Relaxed structures from a DFT study of N2H4 adsorbed on hydroxylated α-Al2O3(0001), with 15.3 bridging OH per nm²

They can include metastable forms and reference structures, such as a clean host or a free molecule. Learned potentials proposed many of the starting structures, and made any amorphous part.

A slab (Al49H25N2O84), relaxed in r2SCAN+rVV10 with the first 35 atoms held:
160
Lattice="12.5758 0 0 -6.2879 10.891 0 0 0 24" pbc="T T F"
Al 0.001 0 5
Al 8.085 1.556 5
Al 3.594 3.112 5
Al -0.897 4.668 5
Al 7.187 6.224 5
Al 2.696 7.78 5
Al -1.796 9.335 5
O 11.002 0.59 5.137
O 1.299 1.069 5.137
O 3.871 1.453 5.137
O 6.511 2.146 5.137
O 9.383 2.625 5.137
O -0.621 3.009 5.137
O 2.019 3.702 5.137
O 4.892 4.181 5.137
O 7.464 4.565 5.137
O -2.472 5.258 5.137
O 0.401 5.737 5.137
O 2.972 6.121 5.137
O 5.612 6.814 5.137
O -4.091 7.293 5.137
O -1.519 7.677 5.137
O 1.121 8.369 5.137
O 3.994 8.848 5.137
O 6.565 9.233 5.137
O -3.37 9.925 5.137
O -0.498 10.404 5.137
O 2.074 10.789 5.137
Al 5.391 1.038 6.002
Al 0.899 2.594 6.002
Al 8.984 4.149 6.002
Al 4.492 5.705 6.002
Al 0.001 7.261 6.002
Al -4.49 8.817 6.002
Al 3.594 10.373 6.002
Al 2.695 0.52 6.282
Al 10.78 2.075 6.281
Al 6.288 3.631 6.281
Al 1.798 5.186 6.28
Al -2.694 6.743 6.281
Al 5.391 8.299 6.281
Al 0.899 9.855 6.28
O 4.275 0.066 7.281
O 6.788 0.559 7.278
O 9.597 0.934 7.278
O -0.217 1.621 7.28
O 2.297 2.115 7.277
O 5.106 2.489 7.281
O 7.868 3.178 7.282
O 10.381 3.671 7.279
O 0.614 4.045 7.277
O 3.379 4.733 7.279
O 5.891 5.226 7.278
O 8.7 5.601 7.28
O -1.114 6.289 7.281
O 1.399 6.783 7.278
O 4.209 7.156 7.279
O 6.971 7.844 7.28
O -3.092 8.339 7.279
O -0.283 8.712 7.279
O 2.478 9.401 7.28
O 4.991 9.895 7.277
O -4.773 10.267 7.279
Al -0.895 4.665 8.149
Al 2.698 7.778 8.149
Al -1.796 9.336 8.148
Al 8.085 1.554 8.15
Al 3.592 3.11 8.154
Al 7.187 6.223 8.15
Al -6.286 10.89 8.153
Al 5.383 1.04 8.613
Al 0.898 2.59 8.612
Al 8.98 4.15 8.611
Al 4.49 5.703 8.611
Al -0.001 7.261 8.609
Al -4.493 8.823 8.614
Al 3.593 10.374 8.61
O 8.362 0.121 9.463
O 11.183 0.477 9.468
O 1.107 0.958 9.462
O 3.865 1.672 9.469
O 6.694 2.033 9.471
O 9.197 2.521 9.467
O -0.622 3.234 9.463
O 2.203 3.596 9.457
O 4.705 4.075 9.468
O 7.463 4.789 9.466
O -2.289 5.146 9.47
O 0.213 5.634 9.465
O 2.972 6.344 9.463
O 5.796 6.699 9.468
O 8.3 7.191 9.468
O -1.519 7.899 9.463
O 1.306 8.256 9.467
O 3.806 8.743 9.465
O 6.557 9.451 9.457
O -3.183 9.813 9.476
O -0.68 10.3 9.466
Al 2.682 0.52 10.417
Al 10.783 2.072 10.383
Al 6.286 3.629 10.388
Al 1.799 5.182 10.381
Al -2.694 6.743 10.382
Al 5.39 8.296 10.383
Al 0.906 9.854 10.38
Al 12.555 0.016 10.725
Al 8.064 1.578 10.722
Al 3.564 3.12 10.728
Al -0.921 4.688 10.72
Al 7.164 6.245 10.722
Al 2.674 7.797 10.72
Al -1.809 9.352 10.712
O 6.947 0.44 11.617
H 4.824 0.621 11.646
O 9.605 1.101 11.569
O -0.422 1.544 11.626
O 2.428 2.004 11.577
H 0.347 2.141 11.631
O 5.114 2.651 11.566
O 7.664 3.099 11.632
O -2.042 3.555 11.613
O 0.619 4.218 11.57
O 3.17 4.65 11.63
O 6.043 5.111 11.614
H 3.927 5.261 11.646
O 8.707 5.774 11.571
O -1.317 6.212 11.629
O 1.553 6.664 11.614
H -0.558 6.82 11.64
O 4.215 7.32 11.567
O 6.763 7.766 11.628
O -2.923 8.226 11.63
H 7.506 8.394 11.646
O -0.267 8.873 11.562
O 2.277 9.32 11.629
O 5.138 9.775 11.612
H 3.035 9.929 11.646
O -4.777 10.43 11.562
O -2.196 10.87 11.635
H 8.419 3.712 11.65
H 7.376 0.14 12.422
H -1.622 3.256 12.423
H 6.451 4.815 12.431
H 1.974 6.366 12.424
H -2.477 7.892 12.412
H 5.547 9.493 12.434
H 9.771 1.375 12.47
H 2.619 1.842 12.518
H 5.255 2.91 12.476
H 0.781 4.504 12.468
H 8.861 6.059 12.471
H 4.385 7.593 12.468
H -0.083 9.136 12.463
H -4.62 10.574 12.507
H -2.874 10.619 13.399
N -3.558 10.808 14.139
N 2.764 1.332 14.363
H 1.896 1.602 14.809
H 3.53 1.61 14.97
H -3.324 10.283 14.976

A slab (Al49H25N2O84), relaxed in r2SCAN+rVV10 with the first 35 atoms held:
160
Lattice="12.5758 0 0 -6.2879 10.891 0 0 0 24" pbc="T T F"
Al 0.001 0 5
Al 8.085 1.556 5
Al 3.594 3.112 5
Al -0.897 4.668 5
Al 7.187 6.224 5
Al 2.696 7.78 5
Al -1.796 9.335 5
O 11.002 0.59 5.137
O 1.299 1.069 5.137
O 3.871 1.453 5.137
O 6.511 2.146 5.137
O 9.383 2.625 5.137
O -0.621 3.009 5.137
O 2.019 3.702 5.137
O 4.892 4.181 5.137
O 7.464 4.565 5.137
O -2.472 5.258 5.137
O 0.401 5.737 5.137
O 2.972 6.121 5.137
O 5.612 6.814 5.137
O -4.091 7.293 5.137
O -1.519 7.677 5.137
O 1.121 8.369 5.137
O 3.994 8.848 5.137
O 6.565 9.233 5.137
O -3.37 9.925 5.137
O -0.498 10.404 5.137
O 2.074 10.789 5.137
Al 5.391 1.038 6.002
Al 0.899 2.594 6.002
Al 8.984 4.149 6.002
Al 4.492 5.705 6.002
Al 0.001 7.261 6.002
Al -4.49 8.817 6.002
Al 3.594 10.373 6.002
Al 2.696 0.519 6.281
Al 10.78 2.075 6.281
Al 6.289 3.631 6.281
Al 1.797 5.187 6.282
Al -2.694 6.742 6.281
Al 5.39 8.299 6.282
Al 0.899 9.854 6.28
O 4.275 0.065 7.281
O 6.789 0.559 7.278
O 9.599 0.933 7.279
O -0.215 1.62 7.28
O 2.298 2.115 7.279
O 5.106 2.489 7.279
O 7.868 3.177 7.281
O 10.381 3.672 7.277
O 0.616 4.044 7.279
O 3.377 4.733 7.281
O 5.89 5.227 7.278
O 8.699 5.601 7.279
O -1.115 6.289 7.28
O 1.399 6.782 7.278
O 4.207 7.156 7.282
O 6.969 7.845 7.282
O -3.093 8.339 7.279
O -0.284 8.713 7.277
O 2.48 9.401 7.28
O 4.993 9.894 7.279
O -4.774 10.268 7.28
Al 8.088 1.554 8.15
Al 3.594 3.112 8.15
Al -1.794 9.333 8.15
Al 0.002 0 8.151
Al -0.896 4.667 8.152
Al 7.186 6.222 8.15
Al 2.694 7.778 8.154
Al 5.389 1.038 8.609
Al 0.897 2.598 8.614
Al 8.982 4.151 8.61
Al 4.483 5.708 8.614
Al 0 7.259 8.612
Al -4.494 8.818 8.611
Al 3.592 10.371 8.611
O 8.361 0.121 9.463
O 11.186 0.477 9.469
O 1.113 0.966 9.468
O 3.87 1.675 9.463
O 6.696 2.033 9.467
O 9.196 2.521 9.466
O -0.629 3.228 9.456
O 2.205 3.59 9.476
O 4.708 4.076 9.466
O 7.463 4.789 9.463
O -2.29 5.144 9.469
O 0.21 5.629 9.462
O 2.966 6.34 9.472
O 5.795 6.7 9.472
O 8.299 7.188 9.467
O -1.52 7.901 9.463
O 1.305 8.263 9.459
O 3.807 8.743 9.468
O 6.564 9.456 9.466
O -3.187 9.813 9.47
O -0.685 10.301 9.466
Al 2.696 0.518 10.383
Al 10.78 2.074 10.383
Al 6.293 3.63 10.38
Al 1.784 5.186 10.42
Al -2.69 6.739 10.384
Al 5.388 8.298 10.39
Al 0.9 9.851 10.382
Al 12.555 0.023 10.723
Al 8.064 1.575 10.72
Al 3.577 3.128 10.715
Al -0.914 4.683 10.724
Al 7.165 6.246 10.721
Al 2.667 7.793 10.726
Al -1.819 9.355 10.721
O 6.942 0.443 11.613
H 4.83 0.595 11.644
O 9.604 1.098 11.568
O -0.42 1.546 11.629
O 2.461 1.999 11.623
H 0.322 2.175 11.644
O 5.12 2.65 11.563
O 7.666 3.098 11.629
O -2.043 3.552 11.615
H 8.422 3.709 11.648
O 0.618 4.213 11.566
O 3.199 4.65 11.635
O 6.048 5.108 11.616
H 3.939 5.282 11.616
O 8.706 5.767 11.57
O -1.32 6.209 11.629
O 1.532 6.678 11.591
H -0.554 6.809 11.637
O 4.214 7.321 11.569
O 6.766 7.766 11.632
O -2.94 8.22 11.614
H 7.519 8.38 11.65
O -0.278 8.885 11.569
O 2.272 9.321 11.628
O 5.145 9.78 11.615
H 3.027 9.934 11.646
O -4.767 10.438 11.57
O -2.216 10.877 11.63
H 7.356 0.144 12.426
H 2.894 1.684 12.42
H -1.621 3.262 12.428
H 6.475 4.808 12.422
H -2.518 7.923 12.424
H 5.548 9.483 12.434
H 9.77 1.374 12.469
H 5.299 2.913 12.464
H 0.708 4.413 12.516
H 8.869 6.048 12.47
H 1.781 6.49 12.507
H 4.352 7.581 12.479
H -0.107 9.154 12.47
H -4.606 10.715 12.472
H 2.768 4.994 13.5
N 2.225 5.502 14.203
N 0.965 4.833 14.325
H 0.274 5.504 14.636
H 0.993 4.066 14.99
H 2.728 5.532 15.083

A slab (Al49H25N2O84), relaxed in r2SCAN+rVV10 with the first 35 atoms held:
160
Lattice="12.5758 0 0 -6.2879 10.891 0 0 0 24" pbc="T T F"
Al 0.001 0 5
Al 8.085 1.556 5
Al 3.594 3.112 5
Al -0.897 4.668 5
Al 7.187 6.224 5
Al 2.696 7.78 5
Al -1.796 9.335 5
O 11.002 0.59 5.137
O 1.299 1.069 5.137
O 3.871 1.453 5.137
O 6.511 2.146 5.137
O 9.383 2.625 5.137
O -0.621 3.009 5.137
O 2.019 3.702 5.137
O 4.892 4.181 5.137
O 7.464 4.565 5.137
O -2.472 5.258 5.137
O 0.401 5.737 5.137
O 2.972 6.121 5.137
O 5.612 6.814 5.137
O -4.091 7.293 5.137
O -1.519 7.677 5.137
O 1.121 8.369 5.137
O 3.994 8.848 5.137
O 6.565 9.233 5.137
O -3.37 9.925 5.137
O -0.498 10.404 5.137
O 2.074 10.789 5.137
Al 5.391 1.038 6.002
Al 0.899 2.594 6.002
Al 8.984 4.149 6.002
Al 4.492 5.705 6.002
Al 0.001 7.261 6.002
Al -4.49 8.817 6.002
Al 3.594 10.373 6.002
Al 2.696 0.52 6.281
Al 10.78 2.075 6.28
Al 6.288 3.631 6.282
Al 1.798 5.186 6.281
Al -2.695 6.742 6.281
Al 5.391 8.298 6.282
Al 0.899 9.854 6.28
O 4.276 0.064 7.279
O 6.789 0.558 7.277
O 9.598 0.933 7.279
O -0.218 1.622 7.28
O 2.296 2.116 7.275
O 5.106 2.489 7.278
O 7.869 3.178 7.28
O 10.382 3.671 7.278
O 0.613 4.046 7.277
O 3.378 4.733 7.279
O 5.891 5.226 7.28
O 8.699 5.601 7.281
O -1.115 6.29 7.281
O 1.4 6.783 7.279
O 4.209 7.156 7.279
O 6.971 7.844 7.282
O -3.092 8.338 7.279
O -0.283 8.712 7.28
O 2.479 9.4 7.281
O 4.993 9.894 7.279
O -4.774 10.267 7.279
Al 8.085 1.555 8.15
Al -0.897 4.666 8.149
Al 2.699 7.777 8.15
Al -1.796 9.335 8.149
Al 0.003 0 8.15
Al 3.592 3.11 8.154
Al 7.187 6.221 8.155
Al 5.385 1.043 8.61
Al 0.898 2.594 8.611
Al 8.977 4.151 8.613
Al 4.491 5.701 8.614
Al -0.001 7.262 8.609
Al -4.493 8.818 8.613
Al 3.593 10.373 8.61
O 8.363 0.12 9.464
O 11.184 0.476 9.47
O 1.107 0.959 9.459
O 3.858 1.669 9.452
O 6.699 2.032 9.465
O 9.2 2.521 9.465
O -0.621 3.233 9.464
O 2.201 3.597 9.459
O 4.702 4.072 9.469
O 7.461 4.788 9.468
O -2.289 5.146 9.469
O 0.213 5.635 9.466
O 2.973 6.344 9.465
O 5.796 6.701 9.471
O 8.298 7.189 9.47
O -1.52 7.9 9.463
O 1.307 8.257 9.467
O 3.808 8.744 9.467
O 6.566 9.454 9.468
O -3.188 9.813 9.475
O -0.683 10.301 9.466
Al 2.69 0.523 10.396
Al 10.783 2.073 10.384
Al 6.283 3.627 10.403
Al 1.8 5.183 10.382
Al -2.695 6.741 10.385
Al 5.392 8.295 10.387
Al 0.903 9.854 10.379
Al 12.556 0.018 10.721
Al 8.065 1.581 10.718
Al 3.567 3.121 10.729
Al -0.921 4.689 10.718
Al 7.164 6.239 10.73
Al 2.674 7.799 10.72
Al -1.816 9.352 10.717
H 4.834 0.621 11.542
O 5.115 2.66 11.537
O 6.944 0.444 11.618
O 9.605 1.1 11.571
O -0.416 1.543 11.627
O 2.424 1.999 11.57
H 0.346 2.15 11.629
O 7.666 3.097 11.63
O -2.039 3.553 11.614
O 0.617 4.22 11.574
O 3.165 4.648 11.636
O 6.031 5.115 11.607
O 8.71 5.768 11.569
O -1.319 6.211 11.63
O 1.555 6.666 11.617
H -0.563 6.823 11.641
O 4.214 7.327 11.571
O 6.765 7.765 11.634
O -2.934 8.225 11.619
O -0.27 8.874 11.56
O 2.274 9.323 11.63
O 5.146 9.778 11.615
H 3.03 9.934 11.648
O -4.768 10.439 11.586
O -2.193 10.883 11.624
H 8.415 3.716 11.652
H 3.935 5.242 11.653
H 7.518 8.38 11.657
H 7.38 0.143 12.419
H -1.616 3.257 12.424
H 6.367 4.794 12.446
H 1.987 6.364 12.42
H -2.518 7.917 12.427
H 5.562 9.485 12.429
H 9.762 1.39 12.469
H 2.648 1.846 12.505
H 5.268 2.59 12.485
H 0.765 4.529 12.467
H 8.872 6.024 12.476
H 4.38 7.602 12.472
H -0.079 9.118 12.465
H -4.615 10.778 12.469
H 4.628 0.675 13.552
N 4.617 1.483 14.172
N 3.24 1.854 14.32
H 3.202 2.846 14.523
H 5.034 1.231 15.063
H 2.784 1.357 15.079

A slab (Al49H25N2O84), relaxed in r2SCAN+rVV10 with the first 35 atoms held:
160
Lattice="12.5758 0 0 -6.2879 10.891 0 0 0 24" pbc="T T F"
Al 0.001 0 5
Al 8.085 1.556 5
Al 3.594 3.112 5
Al -0.897 4.668 5
Al 7.187 6.224 5
Al 2.696 7.78 5
Al -1.796 9.335 5
O 11.002 0.59 5.137
O 1.299 1.069 5.137
O 3.871 1.453 5.137
O 6.511 2.146 5.137
O 9.383 2.625 5.137
O -0.621 3.009 5.137
O 2.019 3.702 5.137
O 4.892 4.181 5.137
O 7.464 4.565 5.137
O -2.472 5.258 5.137
O 0.401 5.737 5.137
O 2.972 6.121 5.137
O 5.612 6.814 5.137
O -4.091 7.293 5.137
O -1.519 7.677 5.137
O 1.121 8.369 5.137
O 3.994 8.848 5.137
O 6.565 9.233 5.137
O -3.37 9.925 5.137
O -0.498 10.404 5.137
O 2.074 10.789 5.137
Al 5.391 1.038 6.002
Al 0.899 2.594 6.002
Al 8.984 4.149 6.002
Al 4.492 5.705 6.002
Al 0.001 7.261 6.002
Al -4.49 8.817 6.002
Al 3.594 10.373 6.002
Al 2.696 0.519 6.281
Al 10.78 2.075 6.28
Al 6.289 3.631 6.281
Al 1.797 5.187 6.281
Al -2.694 6.743 6.281
Al 5.39 8.298 6.28
Al 0.898 9.854 6.281
O 4.275 0.065 7.282
O 6.789 0.559 7.279
O 9.598 0.933 7.28
O -0.216 1.621 7.281
O 2.298 2.115 7.279
O 5.107 2.488 7.279
O 7.869 3.176 7.279
O 10.382 3.67 7.277
O 0.615 4.044 7.279
O 3.376 4.733 7.281
O 5.889 5.228 7.276
O 8.7 5.601 7.277
O -1.114 6.289 7.281
O 1.399 6.783 7.278
O 4.207 7.157 7.278
O 6.97 7.846 7.278
O -3.092 8.339 7.279
O -0.284 8.712 7.28
O 2.479 9.401 7.28
O 4.993 9.894 7.279
O -4.774 10.268 7.28
Al 7.188 6.223 8.146
Al 2.696 7.778 8.148
Al -6.285 10.89 8.149
Al 8.085 1.556 8.152
Al 3.597 3.111 8.152
Al -0.898 4.666 8.151
Al -1.795 9.334 8.154
Al 5.389 1.039 8.614
Al 0.897 2.595 8.611
Al 8.979 4.15 8.612
Al 4.491 5.704 8.612
Al -0.006 7.261 8.613
Al -4.492 8.815 8.611
Al 3.59 10.375 8.61
O 8.361 0.121 9.464
O 11.187 0.477 9.469
O 1.113 0.964 9.466
O 3.87 1.675 9.467
O 6.693 2.034 9.472
O 9.198 2.52 9.465
O -0.62 3.231 9.464
O 2.202 3.589 9.47
O 4.702 4.073 9.463
O 7.455 4.784 9.452
O -2.286 5.143 9.466
O 0.216 5.632 9.466
O 2.973 6.346 9.465
O 5.795 6.71 9.462
O 8.295 7.187 9.463
O -1.524 7.898 9.467
O 1.304 8.258 9.468
O 3.807 8.747 9.466
O 6.566 9.454 9.468
O -3.188 9.811 9.472
O -0.686 10.299 9.468
Al 2.699 0.516 10.385
Al 10.782 2.075 10.384
Al 6.287 3.633 10.405
Al 1.8 5.185 10.385
Al -2.7 6.733 10.399
Al 5.389 8.295 10.382
Al 0.897 9.855 10.385
Al 12.556 0.021 10.719
Al 8.064 1.58 10.722
Al 3.572 3.131 10.722
Al -0.92 4.689 10.722
Al 7.165 6.226 10.71
Al 2.671 7.801 10.717
Al -1.821 9.348 10.728
O 8.708 5.762 11.55
O 6.941 0.443 11.612
O 9.606 1.096 11.568
O -0.419 1.54 11.631
O 2.45 1.996 11.615
H 0.334 2.155 11.649
O 5.108 2.657 11.583
O 7.665 3.094 11.631
O -2.036 3.55 11.615
O 0.624 4.212 11.57
O 3.175 4.655 11.629
O 6.025 5.117 11.58
H 3.941 5.257 11.639
O -1.316 6.209 11.628
O 1.554 6.666 11.614
H -0.566 6.827 11.646
O 4.211 7.336 11.579
O 6.774 7.758 11.642
O -2.951 8.22 11.613
H 7.536 8.367 11.628
O -0.275 8.877 11.568
O 2.273 9.322 11.63
O 5.15 9.776 11.614
H 3.022 9.942 11.645
O -4.769 10.435 11.574
O -2.218 10.874 11.633
H 4.824 0.596 11.654
H 8.395 3.736 11.652
H 7.346 0.15 12.431
H 2.871 1.707 12.428
H -1.615 3.26 12.428
H 1.974 6.369 12.425
H -2.589 7.905 12.445
H 5.572 9.493 12.428
H 9.772 1.378 12.467
H 5.281 2.975 12.469
H 0.782 4.494 12.47
H 6.315 4.951 12.496
H 8.792 5.99 12.484
H 4.332 7.669 12.468
H -0.109 9.133 12.474
H -4.607 10.733 12.468
H 7.195 7.003 13.565
N 7.729 6.384 14.176
N 7.016 5.143 14.273
H 7.69 4.397 14.392
H 6.377 5.129 15.061
H 7.851 6.821 15.083
